Relaxed crystal structures

MgGa2SnAs4 (I-42m), relaxed in HSEsol:
{"group": "I-42m", "cell": {"a": 5.804, "c": 11.664}, "sites": [["Mg", "2a", 0, 0, 0], ["Ga", "4d", 0, 0.5, 0.25], ["Sn", "2b", 0, 0, 0.5], ["As", "8i", 0.2482, 0.2482, 0.1334]]}

CaGa2SnAs4 (I-42m), relaxed in HSEsol:
{"group": "I-42m", "cell": {"a": 5.964, "c": 11.936}, "sites": [["Ca", "2a", 0, 0, 0], ["Ga", "4d", 0, 0.5, 0.25], ["Sn", "2b", 0, 0, 0.5], ["As", "8i", 0.2637, 0.2637, 0.1399]]}

MgIn2SnSb4 (I-42m), relaxed in HSEsol:
{"group": "I-42m", "cell": {"a": 6.489, "c": 12.85}, "sites": [["Mg", "2a", 0, 0, 0], ["In", "4d", 0, 0.5, 0.25], ["Sn", "2b", 0, 0, 0.5], ["Sb", "8i", 0.2499, 0.2499, 0.1242]]}

MgIn2SnAs4 (I-42m), relaxed in HSEsol:
{"group": "I-42m", "cell": {"a": 6.05, "c": 11.937}, "sites": [["Mg", "2a", 0, 0, 0], ["In", "4d", 0, 0.5, 0.25], ["Sn", "2b", 0, 0, 0.5], ["As", "8i", 0.2504, 0.2504, 0.1233]]}

MgAl2SnAs4 (I-42m), relaxed in HSEsol:
{"group": "I-42m", "cell": {"a": 5.822, "c": 11.612}, "sites": [["Mg", "2a", 0, 0, 0], ["Al", "4d", 0, 0.5, 0.25], ["Sn", "2b", 0, 0, 0.5], ["As", "8i", 0.2492, 0.2492, 0.1338]]}
